Relaxed structures from a DFT study of an O vacancy near the interface of SiO2 on Si0.5Ge0.5(001) strained to Si

They can include metastable forms and reference structures, such as a clean host or a free molecule. Learned potentials proposed many of the starting structures, and made any amorphous part.

A periodic cell (Ge44H6O68Si89, charge +1, net moment 1 μB), relaxed in r2SCAN:
207
Lattice="10.8886 0 0 0 10.8886 0 0.5626 0.159 30.5215" pbc="T T T"
O 8.386 2.598 0.238
O 2.989 7.936 0.214
Si 1.708 6.971 0.64
Si 7.272 1.49 0.747
Si 4.295 4.086 0.681
Si 3.985 9.175 0.65
Si 9.42 3.763 0.761
Si 7.547 7.328 0.753
Si 9.231 9.052 0.821
Si 1.283 1.149 0.938
Ge 5.702 2.741 2.022
Si 2.806 5.355 1.972
Si 8.315 5.451 1.978
Ge 5.687 8.183 1.985
Si 2.855 10.737 2.043
Ge 0.181 8.13 2.052
Si 8.299 10.788 2.105
Ge 0.132 2.744 2.165
Ge 4.245 6.74 3.346
Ge 4.229 1.337 3.373
Si 7.009 4.117 3.446
Ge 9.666 1.228 3.524
Si 1.569 4.071 3.497
Ge 9.708 6.708 3.467
Si 1.49 9.478 3.503
Si 6.924 9.525 3.512
Si 2.91 2.703 4.832
Si 8.351 2.749 4.824
Si 2.923 8.139 4.792
Si 8.327 8.147 4.82
Ge 0.173 5.363 4.92
Ge 5.584 5.392 4.851
Ge 5.555 10.858 4.888
Ge 0.163 10.794 4.95
Ge 6.999 1.371 6.237
Ge 6.988 6.79 6.247
Ge 1.563 1.348 6.267
Si 4.219 4.049 6.256
Si 9.664 4.024 6.288
Ge 1.588 6.795 6.25
Si 4.184 9.486 6.256
Si 9.626 9.456 6.287
Si 8.313 5.381 7.644
Ge 0.166 2.711 7.694
Ge 5.622 2.748 7.666
Si 2.889 5.391 7.662
Ge 0.171 8.157 7.664
Ge 5.597 8.181 7.66
Si 2.861 10.824 7.658
Si 8.305 10.842 7.652
Ge 4.206 1.34 9.026
Ge 9.665 6.748 9.043
Ge 9.642 1.32 9.088
Si 1.556 4.062 9.07
Si 6.999 4.077 9.083
Ge 4.216 6.784 9.08
Si 1.527 9.51 9.075
Si 6.963 9.531 9.066
Si 8.315 8.155 10.403
Si 2.906 2.73 10.453
Si 8.318 2.737 10.489
Ge 5.615 5.401 10.491
Ge 11.047 5.37 10.468
Si 2.867 8.188 10.472
Ge 11.037 10.826 10.498
Ge 5.567 10.875 10.462
Si 9.604 9.467 11.829
Ge 1.574 1.35 11.863
Ge 6.919 1.395 11.888
Si 4.228 4.061 11.879
Si 9.673 4.056 11.896
Ge 1.547 6.768 11.863
Ge 7.018 6.808 11.878
Si 4.18 9.56 11.868
Ge 10.963 8.108 13.22
Ge 5.598 8.239 13.21
Si 8.226 10.797 13.177
Ge 11.083 2.722 13.273
Si 2.917 5.402 13.266
Si 8.351 5.41 13.294
Si 2.876 10.882 13.331
Ge 5.567 2.789 13.383
Ge 9.608 1.244 14.501
Ge 4.275 6.844 14.627
Si 1.46 9.441 14.557
Si 1.597 4.072 14.667
Si 7.023 4.148 14.748
Si 6.92 9.542 14.678
Ge 4.175 1.397 14.832
Ge 9.644 6.778 14.77
Si 10.938 10.722 15.861
Si 8.382 2.659 15.961
Si 2.806 8.165 15.96
Ge 11.133 5.389 16.097
Ge 5.819 5.711 16.125
Si 8.269 8.241 16.084
Si 3.024 2.991 16.235
Ge 5.623 10.893 16.18
O 1.081 0.901 16.557
Si 10.078 3.616 17.245
Si 3.967 9.617 17.341
Si 7.323 1.174 17.424
Si 4.237 4.601 17.365
Si 1.836 6.583 17.395
Si 9.443 9.759 17.373
Si 0.796 2.006 17.711
O 2.296 2.648 17.721
Ge 6.934 7.202 17.769
O 3.072 5.635 17.91
O 8.413 10.932 17.915
H 3.044 10.571 18.017
O 5.027 3.981 18.646
H 9.638 4.003 18.596
O 6.832 2.03 18.725
O 1.12 7.216 18.711
O 10.006 8.971 18.697
Si 5.318 8.577 18.875
O 11.182 1.198 19.02
Si 6.345 3.424 19.389
O 7.559 4.507 19.426
Si 10.646 7.674 19.442
O 9.602 6.423 19.454
Si 8.014 6.064 19.639
O 5.907 9.874 19.717
O 4.715 7.551 20.012
Si 10.91 1.233 20.61
O 5.886 3.13 20.894
O 11.05 8.135 20.937
O 9.327 1.171 21.003
O 0.663 2.605 21.14
O 7.723 6.419 21.21
Si 5.623 10.423 21.222
O 0.712 10.781 21.218
O 4.669 0.83 21.312
O 3.266 3.004 21.446
Si 4.512 7.698 21.617
Si 4.721 2.393 21.728
O 7.043 10.844 21.841
O 1.574 4.962 21.874
Si 10.958 9.447 21.876
Si 1.788 3.346 22.018
O 2.995 7.276 21.974
O 4.872 9.228 22.029
Si 8.59 0.239 22.121
O 9.384 9.718 22.168
O 5.478 6.712 22.445
Si 6.994 6.213 22.648
Si 2.303 6.069 22.796
O 6.991 4.66 23.123
O 5.169 2.641 23.269
O 0.85 9.178 23.258
O 1.565 2.801 23.526
O 8.686 0.955 23.561
O 3.448 5.257 23.608
O 7.656 7.117 23.822
O 1.3 6.67 23.904
Si 6.19 3.614 24.073
H 2.096 3.163 24.242
Si 0.67 8.065 24.408
O 10.013 7.799 24.681
O 7.207 2.676 24.893
Si 8.003 1.273 24.981
Si 3.896 5.146 25.145
Si 8.539 7.418 25.139
O 5.355 4.468 25.172
O 6.989 10.966 25.42
O 2.783 4.168 25.815
O 3.956 6.599 25.839
O 1.368 8.571 25.76
O 9.216 1.523 26.051
Si 10.049 2.937 26.118
O 8.564 6.102 26.078
O 8.008 8.646 26.052
H 2.912 10.564 26.086
O 5.452 8.783 26.186
Si 6.807 9.667 26.375
O 0.706 2.692 26.614
Si 2.209 9.483 26.78
Si 4.521 7.664 26.915
Si 1.956 3.598 27.08
O 9.348 3.884 27.254
Si 8.875 5.408 27.492
O 3.269 8.489 27.54
O 2.953 2.648 27.926
O 1.497 4.882 27.945
O 1.191 10.15 27.868
O 6.817 10.234 27.897
O 5.19 4.104 28.015
O 5.32 6.807 28.048
O 10.084 6.191 28.288
O 5.201 1.437 28.41
O 7.52 5.375 28.376
Si 4.394 2.818 28.618
Si 5.931 5.423 28.634
Si 6.082 0.222 29.028
Si 11.405 5.574 29.019
Si 0.904 10.199 29.441
O 1.407 6.668 29.831
H 7.768 7.287 29.85
O 10.291 9.725 29.835
O 5.089 10.119 29.85
O 7.206 0.878 29.981
O 10.874 4.432 30.03
O 1.14 0.826 30.086
H 1.882 9.379 30.132
O 4.123 3.129 30.206
O 5.66 5.322 30.241

A periodic cell (Ge44H6O68Si89, net moment 2 μB), relaxed in r2SCAN:
207
Lattice="10.8886 0 0 0 10.8886 0 0.5626 0.159 30.5215" pbc="T T T"
O 8.365 2.616 0.249
O 2.985 7.955 0.211
Si 1.435 1.325 0.678
Si 4.36 4.127 0.655
Si 1.713 6.986 0.651
Si 3.952 9.221 0.665
Si 7.274 1.491 0.768
Si 9.43 3.749 0.803
Si 7.532 7.323 0.793
Si 9.215 9.042 0.857
Si 2.812 5.344 1.948
Ge 5.694 2.741 2.036
Si 8.307 5.441 2.007
Ge 5.657 8.197 1.988
Si 2.748 10.772 1.987
Ge 0.135 2.641 2.133
Ge 0.176 8.127 2.071
Si 8.294 10.791 2.134
Ge 4.177 1.316 3.33
Ge 4.221 6.741 3.345
Si 1.532 4.04 3.442
Ge 9.647 1.256 3.537
Si 6.997 4.107 3.47
Ge 9.699 6.706 3.481
Si 1.496 9.49 3.495
Si 6.903 9.526 3.518
Si 2.888 2.703 4.802
Si 8.323 2.731 4.85
Si 2.893 8.133 4.794
Si 8.311 8.149 4.824
Ge 0.169 5.339 4.903
Ge 5.559 5.391 4.852
Ge 0.138 10.788 4.937
Ge 5.517 10.866 4.871
Ge 1.544 1.343 6.247
Ge 6.958 1.364 6.243
Si 4.189 4.039 6.246
Ge 1.569 6.776 6.246
Ge 6.971 6.786 6.245
Si 4.163 9.481 6.248
Si 9.65 4.019 6.286
Si 9.612 9.458 6.286
Si 8.298 5.377 7.641
Si 2.839 10.822 7.648
Ge 0.155 2.703 7.687
Ge 5.589 2.744 7.666
Si 2.869 5.378 7.661
Ge 0.152 8.146 7.657
Ge 5.58 8.18 7.655
Si 8.28 10.836 7.65
Ge 4.178 1.336 9.026
Ge 9.646 6.745 9.043
Ge 9.623 1.317 9.08
Si 1.539 4.051 9.071
Si 6.978 4.071 9.076
Ge 4.198 6.779 9.073
Si 1.508 9.503 9.066
Si 6.945 9.524 9.068
Si 8.298 8.15 10.406
Si 2.884 2.722 10.459
Si 8.301 2.733 10.484
Ge 5.599 5.398 10.486
Ge 11.029 5.363 10.465
Si 2.852 8.184 10.465
Ge 11.019 10.821 10.491
Ge 5.547 10.871 10.458
Si 9.59 9.464 11.828
Ge 1.554 1.341 11.866
Ge 6.903 1.389 11.883
Si 4.213 4.057 11.877
Si 9.656 4.051 11.894
Ge 1.532 6.762 11.857
Ge 7.001 6.801 11.878
Si 4.163 9.555 11.867
Ge 10.953 8.104 13.217
Ge 5.581 8.234 13.209
Si 8.21 10.794 13.176
Ge 11.066 2.718 13.274
Si 2.903 5.399 13.265
Si 8.336 5.405 13.295
Si 2.859 10.875 13.332
Ge 5.554 2.785 13.381
Ge 9.591 1.24 14.502
Ge 4.26 6.841 14.63
Si 1.449 9.432 14.561
Si 1.584 4.068 14.666
Si 7.009 4.143 14.749
Si 6.906 9.537 14.676
Ge 4.162 1.392 14.829
Ge 9.633 6.774 14.766
Si 10.926 10.718 15.857
Si 8.368 2.656 15.965
Si 2.799 8.163 15.971
Ge 11.123 5.389 16.097
Ge 5.806 5.706 16.128
Si 8.261 8.239 16.08
Si 3.015 2.987 16.233
Ge 5.612 10.891 16.18
O 1.073 0.896 16.55
Si 10.069 3.614 17.242
Si 7.311 1.169 17.425
Si 4.227 4.595 17.37
Si 1.828 6.579 17.4
Si 3.965 9.613 17.353
Si 9.433 9.757 17.37
Si 0.786 2.002 17.702
O 2.286 2.642 17.721
Ge 6.93 7.198 17.767
O 3.061 5.628 17.919
O 8.402 10.927 17.918
H 3.043 10.566 18.033
H 9.644 3.992 18.602
O 6.818 2.019 18.731
O 5.013 3.971 18.653
O 1.114 7.214 18.719
O 9.996 8.967 18.695
Si 5.329 8.579 18.883
O 11.162 1.189 19.006
Si 6.337 3.418 19.389
O 7.553 4.5 19.41
Si 10.638 7.674 19.443
O 9.597 6.42 19.457
Si 8.009 6.055 19.635
O 5.936 9.867 19.727
O 4.731 7.554 20.024
Si 10.928 1.241 20.601
O 5.895 3.134 20.901
O 11.038 8.143 20.936
O 9.353 1.2 21.029
O 0.713 2.61 21.096
O 7.723 6.391 21.212
Si 5.66 10.421 21.232
O 0.73 10.786 21.201
O 4.694 0.821 21.312
O 3.295 2.991 21.499
Si 4.536 7.698 21.63
Si 4.753 2.378 21.751
O 1.609 4.974 21.828
O 7.074 10.864 21.849
Si 10.975 9.46 21.874
Si 1.803 3.359 22.013
O 3.012 7.298 21.983
O 4.921 9.222 22.045
Si 8.617 0.27 22.15
O 9.409 9.749 22.19
O 5.487 6.693 22.451
Si 7.004 6.193 22.656
Si 2.307 6.079 22.778
O 7.007 4.646 23.149
O 0.885 9.187 23.243
O 5.235 2.595 23.284
O 1.508 2.844 23.513
O 8.707 0.991 23.586
O 3.441 5.267 23.601
O 7.673 7.113 23.811
O 1.266 6.663 23.858
Si 6.217 3.594 24.106
H 1.96 3.237 24.267
Si 0.679 8.069 24.388
O 10.012 7.862 24.658
Si 8.043 1.286 25.023
O 7.242 2.687 24.954
Si 3.887 5.149 25.14
Si 8.559 7.412 25.13
O 5.332 4.442 25.165
O 7.028 10.961 25.428
O 1.406 8.536 25.732
O 2.739 4.205 25.8
O 3.982 6.605 25.822
O 8.644 6.069 26.022
O 9.257 1.456 26.085
O 7.991 8.604 26.065
H 2.865 10.568 26.145
O 5.441 8.816 26.176
Si 6.818 9.663 26.384
O 0.72 2.705 26.636
Si 2.184 9.451 26.806
Si 4.532 7.676 26.906
Si 10.063 2.409 27.13
Si 1.99 3.592 27.098
O 9.317 3.849 27.217
Si 8.928 5.391 27.453
O 3.268 8.469 27.542
O 3.06 2.656 27.863
O 1.113 10.048 27.872
O 6.841 10.213 27.91
O 5.287 4.137 27.957
O 1.562 4.837 28.027
O 5.357 6.833 28.024
O 10.159 6.163 28.213
O 7.578 5.442 28.338
O 5.289 1.452 28.356
Si 4.498 2.845 28.565
Si 5.992 5.459 28.612
Si 6.105 0.221 29.034
Si 0.543 5.568 29.041
Si 0.847 10.195 29.456
O 1.407 6.681 29.841
H 7.788 7.287 29.88
O 10.244 9.682 29.854
O 5.084 10.148 29.851
O 1.064 0.832 29.992
O 7.228 0.872 29.99
O 10.829 4.457 30.039
O 4.269 3.184 30.135
O 5.732 5.368 30.22
H 1.836 9.394 30.16

A periodic cell (Ge44H6O68Si89, charge +2), relaxed in HSE06:
207
Lattice="10.8886 0 0 0 10.8886 0 0.5626 0.159 30.5215" pbc="T T T"
O 8.39 2.587 0.228
O 2.993 7.935 0.213
Si 4.316 4.087 0.699
Si 1.724 6.969 0.667
Si 3.994 9.166 0.664
Si 7.277 1.484 0.76
Si 9.415 3.751 0.776
Si 7.555 7.316 0.781
Si 9.236 9.04 0.837
Si 1.264 1.102 0.967
Ge 5.713 2.734 2.041
Si 2.825 5.355 1.985
Si 8.324 5.442 1.998
Ge 5.694 8.175 2.001
Ge 0.19 8.129 2.066
Si 2.865 10.72 2.06
Si 8.304 10.78 2.109
Ge 0.142 2.74 2.167
Ge 4.232 1.332 3.385
Ge 4.253 6.739 3.364
Ge 9.669 1.224 3.528
Si 1.581 4.068 3.502
Si 7.018 4.112 3.463
Ge 9.717 6.704 3.479
Si 1.499 9.473 3.522
Si 6.931 9.524 3.52
Si 2.914 2.699 4.839
Si 8.358 2.744 4.832
Si 2.929 8.135 4.806
Si 8.332 8.146 4.823
Ge 0.184 5.357 4.927
Ge 5.592 5.389 4.864
Ge 5.561 10.855 4.897
Ge 0.166 10.792 4.958
Ge 7.004 1.369 6.244
Ge 1.567 1.347 6.274
Si 4.221 4.046 6.262
Si 9.669 4.02 6.292
Ge 1.595 6.79 6.26
Ge 6.996 6.79 6.254
Si 4.188 9.484 6.264
Si 9.627 9.454 6.29
Si 8.32 5.378 7.644
Ge 0.169 2.71 7.699
Ge 5.625 2.747 7.668
Si 2.895 5.386 7.668
Ge 0.173 8.155 7.665
Ge 5.601 8.18 7.665
Si 2.866 10.822 7.661
Si 8.309 10.839 7.655
Ge 4.208 1.34 9.027
Ge 9.668 6.747 9.043
Ge 9.643 1.319 9.09
Si 1.561 4.061 9.072
Si 7.004 4.077 9.081
Ge 4.218 6.784 9.084
Si 1.53 9.509 9.073
Si 6.967 9.531 9.068
Si 8.318 8.156 10.4
Si 2.908 2.731 10.451
Si 8.319 2.738 10.486
Ge 5.621 5.401 10.488
Ge 11.052 5.371 10.466
Si 2.868 8.19 10.469
Ge 11.041 10.825 10.495
Ge 5.572 10.876 10.461
Si 9.605 9.468 11.823
Ge 1.577 1.349 11.859
Ge 6.922 1.397 11.887
Si 4.229 4.061 11.872
Si 9.673 4.058 11.888
Ge 1.549 6.771 11.861
Ge 7.021 6.81 11.874
Si 4.177 9.564 11.861
Ge 10.965 8.114 13.215
Ge 5.595 8.243 13.198
Si 8.229 10.795 13.17
Ge 11.08 2.723 13.262
Si 2.921 5.403 13.256
Si 8.352 5.411 13.284
Si 2.877 10.882 13.326
Ge 5.565 2.791 13.377
Ge 9.609 1.247 14.494
Si 1.596 4.074 14.647
Ge 4.272 6.851 14.615
Si 1.463 9.448 14.554
Si 7.023 4.151 14.733
Si 6.916 9.547 14.665
Ge 4.173 1.397 14.825
Ge 9.641 6.783 14.757
Si 8.376 2.662 15.946
Si 10.937 10.726 15.855
Si 2.81 8.171 15.955
Ge 11.135 5.394 16.07
Ge 5.819 5.715 16.105
Si 8.261 8.245 16.066
Si 3.016 2.996 16.214
Ge 5.626 10.896 16.172
O 1.073 0.888 16.577
Si 10.073 3.626 17.214
Si 4.23 4.606 17.339
Si 3.973 9.619 17.337
Si 7.323 1.182 17.416
Si 1.837 6.582 17.374
Si 9.432 9.762 17.351
Si 0.792 2.024 17.694
O 2.289 2.661 17.7
Ge 6.931 7.2 17.75
O 3.072 5.639 17.891
O 8.415 10.941 17.9
H 3.058 10.57 18.025
O 5.023 3.98 18.615
H 9.632 4.019 18.564
O 6.83 2.035 18.721
O 1.112 7.212 18.687
O 9.996 8.965 18.67
Si 5.324 8.578 18.869
O 11.183 1.257 19.03
Si 6.33 3.428 19.37
O 7.545 4.507 19.434
O 9.6 6.423 19.448
Si 10.642 7.674 19.41
Si 8.014 6.062 19.613
O 5.918 9.866 19.726
O 4.725 7.559 20.018
Si 10.91 1.254 20.607
O 5.838 3.147 20.873
O 11.055 8.148 20.903
O 9.328 1.182 21.012
O 0.641 2.614 21.19
O 7.728 6.427 21.189
Si 5.634 10.414 21.221
O 0.711 10.798 21.201
O 4.684 0.822 21.324
O 3.246 2.957 21.579
Si 4.529 7.704 21.614
Si 4.73 2.378 21.741
Si 10.971 9.454 21.838
O 1.587 4.97 21.878
O 7.05 10.839 21.857
O 3.016 7.281 21.983
O 4.889 9.227 22.043
Si 8.599 0.226 22.099
Si 1.758 3.356 22.062
O 9.4 9.72 22.16
O 5.494 6.72 22.452
Si 7.014 6.233 22.62
Si 2.314 6.081 22.791
O 7.024 4.686 23.13
O 0.865 9.188 23.222
O 5.253 2.612 23.268
O 8.7 0.932 23.563
O 1.457 2.895 23.594
O 3.449 5.261 23.614
O 7.691 7.138 23.791
O 1.313 6.686 23.903
Si 6.226 3.63 24.055
H 2.082 3.189 24.259
Si 0.697 8.093 24.381
O 10.041 7.838 24.688
Si 7.967 1.273 24.928
O 7.285 2.723 24.892
Si 3.924 5.155 25.133
Si 8.557 7.473 25.099
O 5.367 4.447 25.161
O 6.971 11.01 25.448
O 1.395 8.62 25.724
O 2.802 4.183 25.823
O 3.993 6.593 25.84
O 9.252 1.499 26.009
O 8.011 8.697 26.006
O 8.579 6.163 26.063
H 2.936 10.593 26.141
O 5.458 8.792 26.208
Si 6.801 9.684 26.385
Si 10.063 2.715 26.542
O 0.735 2.703 26.606
Si 2.218 9.491 26.788
Si 4.529 7.663 26.923
Si 2.023 3.641 27.104
O 9.325 3.941 27.131
Si 8.861 5.499 27.478
O 3.264 8.472 27.53
O 2.965 2.66 27.943
O 1.456 4.875 27.94
O 1.182 10.139 27.874
O 6.832 10.252 27.899
O 5.202 4.096 28.015
O 5.329 6.8 28.049
O 7.522 5.361 28.342
O 10.095 6.188 28.275
O 5.201 1.429 28.415
Si 4.418 2.815 28.643
Si 5.929 5.418 28.641
Si 6.087 0.22 29.047
Si 11.4 5.575 29.051
Si 0.904 10.158 29.457
O 10.288 9.698 29.836
O 1.416 6.636 29.857
H 7.79 7.272 29.873
O 5.107 10.114 29.862
O 7.217 0.897 29.969
O 10.824 4.409 29.994
O 1.147 0.785 30.096
H 1.887 9.325 30.124
O 4.141 3.137 30.213
O 5.686 5.308 30.239

A periodic cell (Ge44H6O68Si89, charge +1, net moment 1 μB), relaxed in HSE06:
207
Lattice="10.8886 0 0 0 10.8886 0 0.5626 0.159 30.5215" pbc="T T T"
O 2.983 7.941 0.22
O 8.376 2.602 0.254
Si 1.706 6.973 0.645
Si 7.266 1.486 0.749
Si 4.293 4.084 0.667
Si 3.986 9.171 0.654
Si 9.414 3.759 0.776
Si 7.55 7.318 0.774
Si 9.226 9.046 0.835
Si 1.268 1.116 0.961
Ge 5.693 2.738 2.021
Si 2.81 5.355 1.966
Si 8.316 5.447 1.998
Ge 5.685 8.175 1.991
Ge 0.181 8.13 2.058
Si 2.86 10.722 2.057
Si 8.291 10.784 2.107
Ge 0.129 2.738 2.174
Ge 4.241 6.735 3.349
Ge 4.227 1.335 3.378
Ge 9.66 1.222 3.527
Si 1.574 4.07 3.494
Si 7.003 4.11 3.45
Ge 9.71 6.708 3.476
Si 1.49 9.474 3.514
Si 6.921 9.522 3.515
Si 2.907 2.702 4.833
Si 8.346 2.744 4.824
Si 2.921 8.134 4.797
Si 8.324 8.147 4.82
Ge 0.176 5.358 4.921
Ge 5.58 5.388 4.854
Ge 5.552 10.855 4.891
Ge 0.157 10.789 4.955
Ge 6.996 1.368 6.239
Ge 6.986 6.787 6.247
Ge 1.559 1.346 6.268
Si 4.214 4.046 6.258
Si 9.66 4.02 6.285
Ge 1.588 6.789 6.254
Si 4.179 9.483 6.257
Si 9.62 9.453 6.289
Si 8.311 5.377 7.639
Ge 0.161 2.709 7.693
Ge 5.619 2.745 7.664
Si 2.888 5.386 7.665
Ge 0.167 8.153 7.662
Ge 5.593 8.179 7.66
Si 2.858 10.82 7.657
Si 8.302 10.838 7.653
Ge 4.202 1.338 9.024
Ge 9.661 6.744 9.04
Ge 9.637 1.318 9.087
Si 1.554 4.058 9.069
Si 6.997 4.074 9.078
Ge 4.212 6.782 9.081
Si 1.524 9.507 9.071
Si 6.961 9.529 9.065
Si 2.902 2.728 10.449
Si 8.312 8.153 10.398
Si 8.313 2.736 10.486
Ge 5.615 5.399 10.486
Ge 11.045 5.368 10.465
Si 2.862 8.187 10.468
Ge 11.035 10.823 10.493
Ge 5.565 10.873 10.459
Si 9.6 9.464 11.822
Ge 1.573 1.346 11.858
Ge 6.915 1.394 11.887
Si 4.224 4.059 11.872
Si 9.668 4.055 11.889
Ge 1.544 6.767 11.862
Ge 7.015 6.807 11.874
Si 4.173 9.56 11.862
Ge 10.96 8.11 13.217
Ge 5.589 8.237 13.2
Si 8.224 10.79 13.169
Ge 11.079 2.721 13.262
Si 2.918 5.4 13.259
Si 8.347 5.408 13.287
Si 2.873 10.879 13.326
Ge 5.56 2.789 13.379
Ge 9.607 1.242 14.489
Ge 4.27 6.843 14.624
Si 1.462 9.441 14.556
Si 1.595 4.07 14.653
Si 7.018 4.15 14.739
Si 6.914 9.539 14.666
Ge 4.168 1.394 14.828
Ge 9.636 6.778 14.762
Si 8.377 2.658 15.941
Si 10.934 10.722 15.852
Si 2.807 8.165 15.962
Ge 11.133 5.389 16.075
Ge 5.817 5.713 16.12
Si 8.254 8.237 16.072
Si 3.012 2.989 16.226
Ge 5.622 10.89 16.169
O 1.069 0.889 16.566
Si 10.073 3.618 17.217
Si 3.973 9.615 17.342
Si 9.431 9.756 17.348
Si 7.321 1.177 17.406
Si 4.23 4.597 17.354
Si 1.832 6.579 17.386
Si 0.785 2.008 17.702
O 2.281 2.649 17.705
Ge 6.93 7.201 17.771
O 3.067 5.632 17.895
O 8.411 10.934 17.888
H 3.05 10.574 18.008
O 5.025 3.977 18.628
H 9.628 4.019 18.562
O 6.829 2.035 18.7
O 1.107 7.208 18.695
O 9.997 8.957 18.66
Si 5.323 8.586 18.886
O 11.16 1.225 19.019
Si 6.34 3.422 19.374
O 7.554 4.503 19.411
Si 10.638 7.677 19.424
O 9.596 6.427 19.457
Si 8.014 6.054 19.64
O 5.918 9.877 19.725
O 4.724 7.566 20.025
Si 10.917 1.261 20.611
O 5.881 3.126 20.876
O 11.046 8.165 20.907
O 9.343 1.211 21.033
O 0.691 2.628 21.118
O 7.729 6.388 21.213
Si 5.643 10.431 21.228
O 0.716 10.804 21.204
O 4.677 0.827 21.312
O 3.28 3.005 21.48
Si 4.535 7.71 21.629
Si 4.735 2.387 21.731
O 7.059 10.871 21.837
O 1.596 4.979 21.871
Si 10.96 9.47 21.854
Si 1.797 3.362 22.022
O 3.019 7.291 21.987
O 4.905 9.235 22.043
Si 8.603 0.266 22.134
O 9.391 9.745 22.154
O 5.5 6.722 22.451
Si 7.008 6.202 22.654
Si 2.314 6.087 22.797
O 6.988 4.659 23.148
O 0.846 9.19 23.233
O 5.212 2.616 23.263
O 1.532 2.821 23.517
O 8.699 0.956 23.585
O 3.449 5.272 23.614
O 7.689 7.105 23.815
O 1.301 6.693 23.891
Si 6.201 3.596 24.088
H 1.996 3.206 24.263
Si 0.674 8.088 24.392
O 10.023 7.828 24.695
O 7.227 2.676 24.917
Si 8.017 1.276 25.001
Si 3.889 5.135 25.146
Si 8.555 7.415 25.139
O 5.33 4.424 25.177
O 6.993 10.964 25.422
O 1.382 8.611 25.729
O 2.747 4.184 25.806
O 3.977 6.582 25.844
O 9.217 1.457 26.081
O 8.599 6.093 26.065
O 7.993 8.63 26.051
H 2.919 10.594 26.129
O 5.448 8.784 26.198
Si 6.806 9.665 26.372
O 0.675 2.729 26.603
Si 2.211 9.491 26.782
Si 4.519 7.658 26.915
Si 10.028 2.417 27.102
Si 1.948 3.599 27.076
O 9.277 3.85 27.226
Si 8.875 5.383 27.473
O 3.259 8.477 27.526
O 2.967 2.649 27.897
O 1.182 10.133 27.878
O 6.813 10.236 27.896
O 5.205 4.099 28.014
O 1.515 4.859 27.985
O 5.305 6.805 28.058
O 10.095 6.145 28.269
O 5.2 1.437 28.418
O 7.516 5.401 28.354
Si 4.397 2.821 28.609
Si 5.933 5.424 28.628
Si 6.082 0.222 29.029
Si 11.407 5.56 29.031
Si 0.89 10.174 29.45
O 1.394 6.657 29.849
O 10.277 9.715 29.845
H 7.789 7.264 29.87
O 5.097 10.127 29.865
O 7.209 0.884 29.974
O 10.858 4.426 30.039
O 1.147 0.793 30.106
H 1.86 9.342 30.141
O 4.114 3.137 30.192
O 5.671 5.312 30.235
